Relaxed structures: Pnma La2TiO5(001) on Pnma Sb2S3(100)

1 cell of La2TiO5(001) on 1 of Sb2S3(100), with [010] along [010]; the film is strained by +2.0% and −2.1% in the plane and +0.2% along its normal. The learned potential PET-MAD placed the film on the substrate, for up to three pairs of terminations. DFT then relaxed up to 6 Å on each side of the interface, with the rest of the substrate held and the rest of the film rigid, and the same atoms of each slab alone.

The interface (16 La, 40 O, 24 S, 16 Sb and 8 Ti atoms), relaxed in r2SCAN+rVV10:
104
Lattice="3.8389 0 0 0 11.2201 0 0 0 60.48" pbc="T T F"
S 0.951 2.081 7.824
Sb 2.872 0.428 8.513
S 2.871 4.945 8.564
S 0.956 9.772 9.64
Sb 0.952 3.829 9.752
Sb 2.875 7.598 10.501
S 2.874 1.307 10.784
S 0.954 6.249 11.535
Sb 0.949 10.801 11.876
S 2.873 9.023 12.552
S 0.96 3.47 13.554
Sb 2.879 5.224 14.206
S 2.879 0.681 14.478
S 0.96 6.979 15.327
Sb 0.96 1.948 15.572
Sb 2.879 9.272 16.227
S 2.879 4.241 16.472
S 0.96 10.539 17.321
Sb 0.96 5.997 17.592
S 2.879 7.751 18.245
S 0.96 2.14 19.276
Sb 2.879 0.387 19.928
S 2.879 4.929 20.2
S 0.96 9.851 21.048
Sb 0.96 3.662 21.293
Sb 2.879 7.558 21.949
S 2.879 1.369 22.194
S 0.96 6.291 23.042
Sb 0.96 10.834 23.314
S 2.879 9.08 23.966
S 1.071 3.492 24.932
Sb 3.256 5.459 25.662
S 2.948 0.577 26.039
S 1.148 7.046 26.712
Sb 1.087 2.046 26.878
S 3.003 4.192 27.844
Sb 2.674 9.45 28.113
Sb 1.518 5.814 29.133
S 0.733 10.616 29.358
S 2.96 7.685 29.839
O 2.392 4.881 30.811
La 0.437 3.319 31.253
O 2.378 2.113 31.723
O 2.504 10.069 31.778
Ti 0.582 9.676 31.922
O 0.585 8.058 32.676
La 2.475 6.437 32.834
O 0.537 5.005 32.972
O 0.564 10.67 33.454
La 2.47 0.819 33.64
O 0.535 2.338 34.159
Ti 0.55 4.058 34.643
O 2.464 4.589 34.67
O 2.479 7.525 34.954
La 0.558 8.951 35.348
O 2.474 10.532 35.679
O 0.553 4.379 36.481
La 2.472 5.947 36.803
O 0.553 7.362 37.256
O 0.553 10.326 37.5
Ti 2.473 10.859 37.544
O 2.473 1.33 38.075
La 0.552 2.912 38.525
O 2.472 4.298 38.669
O 2.473 9.906 39.195
La 0.553 8.52 39.339
O 2.473 6.94 39.789
Ti 2.475 5.25 40.322
O 0.554 4.717 40.367
O 0.555 1.758 40.608
La 2.473 0.337 41.058
O 0.553 9.992 41.38
O 2.473 4.936 42.181
La 0.553 3.368 42.5
O 2.472 1.951 42.95
Ti 0.552 9.674 43.237
O 2.473 10.208 43.192
O 0.553 7.981 43.764
La 2.474 6.401 44.227
O 0.554 5.015 44.37
O 0.554 10.622 44.895
La 2.473 0.791 45.034
O 0.553 2.371 45.495
Ti 0.551 4.062 46.023
O 2.473 4.595 46.066
O 2.47 7.557 46.315
La 0.553 8.979 46.765
O 2.473 10.544 47.085
O 0.553 4.414 47.886
La 2.471 5.987 48.207
O 0.552 7.408 48.62
O 0.553 10.415 48.862
Ti 2.478 10.954 48.876
O 2.475 1.502 49.138
La 0.555 2.786 49.952
O 2.473 4.337 50.273
O 2.473 10.031 50.557
La 0.553 8.632 50.771
O 2.474 7.005 50.987
Ti 2.477 5.407 51.7
O 0.56 1.57 51.798
O 0.554 5.221 52.178
La 2.473 0.141 52.471
O 0.554 10.029 52.693

The strained slab of Pnma La2TiO5(001) alone (16 La, 40 O and 8 Ti atoms), relaxed in r2SCAN+rVV10:
64
Lattice="3.8389 0 0 0 11.2201 0 0 0 35.84" pbc="T T F"
O 2.489 4.858 7.034
La 0.57 3.501 7.277
O 2.49 9.673 7.506
O 2.489 2.088 7.897
Ti 0.569 9.492 7.982
O 0.57 7.906 8.728
La 2.489 6.268 8.935
O 0.569 4.891 9.165
O 0.57 10.565 9.413
La 2.49 0.874 9.769
O 0.571 2.178 10.522
Ti 0.572 3.947 10.829
O 2.489 4.466 10.832
O 2.489 7.487 11.091
La 0.569 8.907 11.485
O 2.489 10.495 11.802
O 0.569 4.356 12.618
La 2.488 5.924 12.94
O 0.569 7.339 13.393
O 0.569 10.303 13.638
Ti 2.489 10.837 13.681
O 2.489 1.307 14.213
La 0.568 2.889 14.662
O 2.488 4.275 14.806
O 2.488 9.884 15.332
La 0.569 8.497 15.476
O 2.489 6.917 15.926
O 0.569 4.694 16.505
Ti 2.491 5.228 16.459
O 0.571 1.735 16.746
La 2.489 0.314 17.196
O 0.569 9.969 17.517
O 2.489 4.913 18.319
La 0.569 3.345 18.638
O 2.488 1.928 19.087
O 2.489 10.185 19.33
Ti 0.568 9.651 19.375
O 0.569 7.958 19.901
La 2.49 6.378 20.365
O 0.57 4.992 20.507
O 0.57 10.599 21.032
La 2.489 0.768 21.172
O 0.569 2.348 21.632
Ti 0.567 4.039 22.161
O 2.489 4.572 22.203
O 2.486 7.534 22.453
La 0.569 8.956 22.902
O 2.489 10.521 23.222
O 0.569 4.391 24.024
La 2.487 5.964 24.344
O 0.568 7.386 24.758
O 0.569 10.392 25
Ti 2.494 10.931 25.013
O 2.49 1.479 25.276
La 0.571 2.764 26.089
O 2.489 4.314 26.41
O 2.489 10.008 26.695
La 0.569 8.609 26.908
O 2.49 6.982 27.124
Ti 2.493 5.384 27.837
O 0.576 1.548 27.935
O 0.57 5.198 28.315
La 2.489 0.119 28.609
O 0.57 10.006 28.831

The interface (16 La, 40 O, 24 S, 16 Sb and 8 Ti atoms), relaxed in r2SCAN+rVV10:
104
Lattice="3.8389 0 0 0 11.2201 0 0 0 60.48" pbc="T T F"
S 0.951 2.081 6.918
Sb 2.872 0.428 7.608
S 2.871 4.945 7.659
S 0.956 9.772 8.735
Sb 0.952 3.829 8.846
Sb 2.875 7.598 9.596
S 2.874 1.307 9.878
S 0.954 6.249 10.63
Sb 0.949 10.801 10.971
S 2.873 9.023 11.647
S 0.96 3.47 12.649
Sb 2.879 5.224 13.301
S 2.879 0.681 13.573
S 0.96 6.979 14.422
Sb 0.96 1.948 14.666
Sb 2.879 9.272 15.322
S 2.879 4.241 15.567
S 0.96 10.539 16.415
Sb 0.96 5.997 16.687
S 2.879 7.751 17.34
S 0.96 2.14 18.37
Sb 2.879 0.387 19.023
S 2.879 4.929 19.294
S 0.96 9.851 20.143
Sb 0.96 3.662 20.388
Sb 2.879 7.558 21.044
S 2.879 1.369 21.288
S 0.96 6.291 22.137
Sb 0.96 10.834 22.409
S 2.879 9.08 23.061
S 1.141 3.607 24.064
Sb 3.366 5.615 24.824
S 3.018 0.607 25.148
Sb 1.14 2.071 25.925
S 1.224 7.173 25.921
S 3.08 4.317 26.951
Sb 2.968 9.36 27.495
Sb 1.51 5.781 28.348
S 0.998 10.671 28.566
S 3.001 7.657 29.299
La 0.259 2.401 29.623
O 2.158 4.287 29.646
O 2.2 1.897 30.755
O 0.269 3.801 31.528
Ti 2.2 4.25 31.61
O 2.195 5.923 32.211
La 0.291 7.646 32.495
O 2.209 8.915 32.663
O 2.196 3.349 33.258
La 0.282 1.974 33.39
O 2.205 0.54 33.941
Ti 2.21 9.983 34.234
O 0.291 9.48 34.288
O 0.289 6.501 34.539
La 2.209 5.078 34.965
O 0.289 3.455 35.29
O 2.214 9.643 36.092
La 0.294 8.075 36.415
O 2.215 6.66 36.868
O 2.215 3.695 37.112
Ti 0.296 3.162 37.156
O 0.295 1.472 37.687
La 2.213 11.11 38.136
O 0.294 9.724 38.281
O 0.295 4.115 38.807
La 2.214 5.502 38.951
O 0.295 7.082 39.401
Ti 0.297 8.771 39.933
O 2.215 9.304 39.979
O 2.216 1.044 40.22
La 0.295 2.464 40.67
O 2.215 4.029 40.992
O 0.295 9.086 41.793
La 2.215 10.654 42.112
O 0.294 0.85 42.562
O 0.295 3.813 42.804
Ti 2.214 4.348 42.849
O 2.215 6.04 43.376
La 0.297 7.62 43.839
O 2.215 9.007 43.982
O 2.215 3.4 44.506
La 0.296 2.011 44.646
O 2.215 0.431 45.106
Ti 2.213 9.96 45.635
O 0.295 9.426 45.678
O 0.293 6.465 45.927
La 2.214 5.043 46.377
O 0.295 3.478 46.697
O 2.214 9.667 47.502
La 0.294 8.065 47.849
O 2.214 6.627 48.232
O 2.215 3.7 48.493
Ti 0.299 3.15 48.571
O 0.295 1.398 48.882
La 2.212 11.093 49.421
O 0.294 9.808 49.591
O 0.297 4.198 50.153
La 2.216 5.5 50.238
O 0.295 7.138 50.464
Ti 0.293 8.735 51.285
O 2.213 9.433 51.334
O 0.296 8.486 53.049
O 0.283 0.016 53.293
La 2.21 10.155 53.602

The strained slab of Pnma La2TiO5(001) alone (16 La, 40 O and 8 Ti atoms), relaxed in r2SCAN+rVV10:
64
Lattice="3.8389 0 0 0 11.2201 0 0 0 38.4" pbc="T T F"
La 0.367 2.926 6.995
O 2.286 1.83 7.255
O 2.286 4.583 7.508
O 0.367 3.713 9.251
Ti 2.286 4.414 9.285
O 2.286 6.038 10.066
La 0.367 7.669 10.378
O 2.286 8.972 10.445
O 2.286 3.373 10.984
La 0.367 2.079 11.195
O 2.286 0.56 11.681
Ti 2.286 10.021 12.03
O 0.367 9.485 12.101
O 0.367 6.525 12.371
La 2.286 5.098 12.748
O 0.367 3.507 13.096
O 2.286 9.684 13.902
La 0.366 8.116 14.224
O 2.286 6.701 14.677
O 2.286 3.737 14.921
Ti 0.367 3.203 14.965
O 0.367 1.513 15.497
La 2.285 11.151 15.946
O 0.366 9.765 16.09
O 0.367 4.156 16.616
La 2.286 5.543 16.76
O 0.367 7.123 17.21
Ti 0.369 8.812 17.743
O 2.287 9.345 17.788
O 2.288 1.085 18.029
La 0.367 2.506 18.479
O 2.286 4.071 18.801
O 0.367 9.127 19.602
La 2.287 10.695 19.922
O 0.366 0.891 20.371
O 0.367 3.855 20.613
Ti 2.285 4.389 20.658
O 2.287 6.082 21.185
La 0.368 7.662 21.648
O 2.287 9.048 21.791
O 2.287 3.441 22.316
La 0.368 2.052 22.455
O 2.286 0.472 22.916
Ti 2.284 10.001 23.445
O 0.367 9.467 23.487
O 0.364 6.506 23.737
La 2.286 5.084 24.186
O 0.367 3.519 24.506
O 2.286 9.708 25.311
La 0.366 8.107 25.658
O 2.286 6.668 26.041
O 2.287 3.742 26.302
Ti 0.371 3.191 26.38
O 0.367 1.439 26.691
La 2.284 11.134 27.23
O 0.366 9.849 27.401
O 0.368 4.239 27.962
La 2.288 5.542 28.047
O 0.367 7.179 28.274
Ti 0.365 8.776 29.095
O 2.285 9.475 29.144
O 0.367 8.528 30.858
O 0.355 0.058 31.102
La 2.282 10.196 31.412

The interface (16 La, 40 O, 24 S, 16 Sb and 8 Ti atoms), relaxed in r2SCAN+rVV10:
104
Lattice="3.8389 0 0 0 11.2201 0 0 0 60.48" pbc="T T F"
S 0.951 2.081 7.2
Sb 2.872 0.428 7.89
S 2.871 4.945 7.941
S 0.956 9.772 9.017
Sb 0.952 3.829 9.128
Sb 2.875 7.598 9.878
S 2.874 1.307 10.16
S 0.954 6.249 10.912
Sb 0.949 10.801 11.253
S 2.873 9.023 11.928
S 0.96 3.47 12.931
Sb 2.879 5.224 13.583
S 2.879 0.681 13.855
S 0.96 6.979 14.703
Sb 0.96 1.948 14.948
Sb 2.879 9.272 15.604
S 2.879 4.241 15.849
S 0.96 10.539 16.697
Sb 0.96 5.997 16.969
S 2.879 7.751 17.621
S 0.96 2.14 18.652
Sb 2.879 0.387 19.305
S 2.879 4.929 19.576
S 0.96 9.851 20.425
Sb 0.96 3.662 20.67
Sb 2.879 7.558 21.325
S 2.879 1.369 21.57
S 0.96 6.291 22.419
Sb 0.96 10.834 22.691
S 2.879 9.08 23.343
S 0.952 3.519 24.306
Sb 2.867 5.354 25.07
S 2.871 0.606 25.359
Sb 0.952 2.022 26.248
S 0.951 6.91 26.285
S 2.87 4.183 27.233
Sb 2.869 9.229 27.385
Sb 0.951 5.763 28.573
S 0.95 10.405 28.564
S 2.87 7.522 29.25
La 2.868 1.755 29.572
O 0.949 3.085 29.634
O 2.854 0.542 31.22
O 2.868 3.421 31.354
Ti 0.95 3.799 31.459
O 0.949 5.587 31.632
La 2.867 7.121 32.541
O 0.948 8.375 32.693
O 0.948 2.896 33.087
La 2.867 1.338 33.329
O 0.947 11.199 34.065
O 2.867 8.881 34.345
Ti 0.947 9.417 34.286
O 2.867 5.856 34.507
La 0.947 4.408 35.042
O 2.866 2.892 35.344
O 0.947 9.011 36.128
La 2.866 7.443 36.45
O 0.947 6.028 36.903
O 0.947 3.064 37.147
Ti 2.867 2.53 37.191
O 2.867 0.84 37.722
La 0.946 10.479 38.172
O 2.866 9.092 38.316
O 2.866 3.484 38.842
La 0.947 4.87 38.986
O 2.867 6.45 39.436
Ti 2.869 8.139 39.969
O 0.948 8.673 40.015
O 0.949 0.412 40.255
La 2.867 1.833 40.705
O 0.947 3.398 41.027
O 2.867 8.454 41.828
La 0.947 10.022 42.148
O 2.866 0.219 42.597
O 2.867 3.182 42.839
Ti 0.946 3.716 42.884
O 0.947 5.409 43.411
La 2.868 6.989 43.874
O 0.948 8.375 44.017
O 0.948 2.768 44.542
La 2.867 1.379 44.681
O 0.947 11.019 45.142
O 2.866 8.795 45.713
Ti 0.945 9.328 45.67
O 2.864 5.833 45.963
La 0.947 4.411 46.412
O 2.866 2.846 46.732
O 0.947 8.968 47.516
La 2.865 7.45 47.836
O 0.947 5.982 48.32
O 0.947 3 48.515
Ti 2.868 2.467 48.58
O 2.864 0.699 48.813
La 0.944 10.576 49.556
O 2.868 9.044 49.766
O 2.867 3.496 50.17
La 0.948 4.773 50.292
O 2.869 6.347 50.853
Ti 2.87 8.048 51.329
O 0.951 8.402 51.456
O 0.899 0.056 51.707
O 2.874 8.752 53.191
La 0.953 9.944 53.273

The strained slab of Pnma La2TiO5(001) alone (16 La, 40 O and 8 Ti atoms), relaxed in r2SCAN+rVV10:
64
Lattice="3.8389 0 0 0 11.2201 0 0 0 38.4" pbc="T T F"
La 2.862 1.898 7.354
O 0.943 3.111 7.423
O 2.86 0.567 8.912
O 2.862 3.442 9.155
Ti 0.943 3.807 9.283
O 0.943 5.527 9.736
La 2.862 7.063 10.371
O 0.943 8.358 10.452
O 0.943 2.816 10.85
La 2.862 1.29 11.073
O 0.943 11.158 11.806
O 2.862 8.842 12.116
Ti 0.943 9.382 12.053
O 2.862 5.841 12.326
La 0.943 4.383 12.797
O 2.862 2.861 13.105
O 0.943 8.991 13.899
La 2.862 7.423 14.221
O 0.943 6.008 14.674
O 0.943 3.044 14.918
Ti 2.863 2.511 14.962
O 2.863 0.82 15.494
La 0.942 10.459 15.943
O 2.862 9.072 16.087
O 2.862 3.464 16.613
La 0.943 4.85 16.757
O 2.863 6.43 17.207
Ti 2.865 8.12 17.74
O 0.944 8.653 17.785
O 0.945 0.392 18.026
La 2.863 1.813 18.476
O 0.943 3.378 18.798
O 2.863 8.434 19.599
La 0.943 10.002 19.919
O 2.862 0.199 20.368
O 2.863 3.162 20.61
Ti 0.942 3.696 20.655
O 0.943 5.389 21.182
La 2.864 6.969 21.645
O 0.944 8.355 21.788
O 0.944 2.748 22.313
La 2.863 1.359 22.452
O 0.943 10.999 22.913
Ti 0.941 9.308 23.442
O 2.862 8.775 23.484
O 2.86 5.813 23.734
La 0.943 4.391 24.183
O 2.862 2.826 24.503
O 0.943 8.948 25.287
La 2.861 7.43 25.607
O 0.943 5.962 26.091
O 0.943 2.98 26.287
Ti 2.865 2.447 26.351
O 2.86 0.679 26.584
La 0.94 10.556 27.327
O 2.864 9.024 27.537
O 2.863 3.476 27.941
La 0.944 4.753 28.064
O 2.865 6.327 28.624
Ti 2.866 8.028 29.1
O 0.947 8.382 29.227
O 0.895 0.036 29.478
O 2.87 8.732 30.962
La 0.949 9.924 31.044
